Relaxed point defects in Nb2RuMo7B10 (P1)

Each is one defect in a periodic cell, named by the atoms that it adds and removes. Nearby atoms may have rearranged, and its site needn't be the most stable one. Unless it was free, the lattice is the bulk crystal's, which may come from another functional.

One interstitial H atom (B30HMo21Nb6Ru3), relaxed in r2SCAN with the lattice free:
61
Lattice="-1.577 7.6455 4.2843 -8.482 0.6854 4.2825 5.7803 -6.2473 4.2781" pbc="T T T"
Nb 0.346 0.692 1.283
Mo 1.091 -1.391 3.036
Mo -4.615 1.381 3.039
Mo -1.749 0.019 3.059
Mo -0.396 2.788 3.063
B 0.324 0.704 3.738
B 4.701 -4.862 3.769
B 1.832 -3.495 3.759
B -1 -2.078 3.752
B -3.887 -0.68 3.751
B -6.704 0.686 3.77
B -2.51 2.084 3.77
B -1.129 4.865 3.81
B 2.505 -2.077 4.721
B -0.353 -0.704 4.762
B -3.206 0.683 4.788
B -6.014 2.082 4.795
B 1.037 2.094 4.793
B -1.834 3.474 4.796
B -4.703 4.86 4.778
Ru -5.307 -0.028 5.433
Ru 1.669 0.005 5.36
Mo 3.268 -4.15 5.497
Mo 0.431 -2.724 5.512
Mo -2.451 -1.413 5.497
Mo -3.948 2.772 5.504
Mo -6.788 4.215 5.518
Mo 0.283 4.216 5.523
Mo -2.593 5.533 5.52
Nb -1.089 1.385 5.562
H 3.162 -0.57 6.335
Mo -1.666 -3.48 7.335
Nb -4.536 -2.095 7.273
Nb 2.507 -2.082 7.296
Mo -0.311 -0.679 7.327
Mo -3.155 0.711 7.326
Mo -6.042 2.073 7.309
Mo 1.015 2.058 7.339
Mo -1.82 3.473 7.35
Nb -4.696 4.858 7.285
Mo -7.547 6.244 7.34
B 0.402 -2.789 8.046
B -2.403 -1.387 8.004
B -5.312 0.015 8.015
B -3.925 2.779 8.045
B -6.804 4.147 8.05
B 1.721 0.036 8.148
B -1.08 1.391 8.05
B -1.759 -0.011 9.038
B -4.621 1.389 9.007
B -6.123 5.562 9.038
B -3.102 -2.784 9.052
B 2.421 1.396 9.101
B -0.383 2.785 9.088
B -3.259 4.17 9.073
B -8.959 6.93 9.081
Mo -3.84 -0.737 9.738
Ru 0.28 0.665 9.739
Nb -2.513 2.066 9.844
Mo -5.374 3.47 9.774
Mo -4.585 1.414 11.658
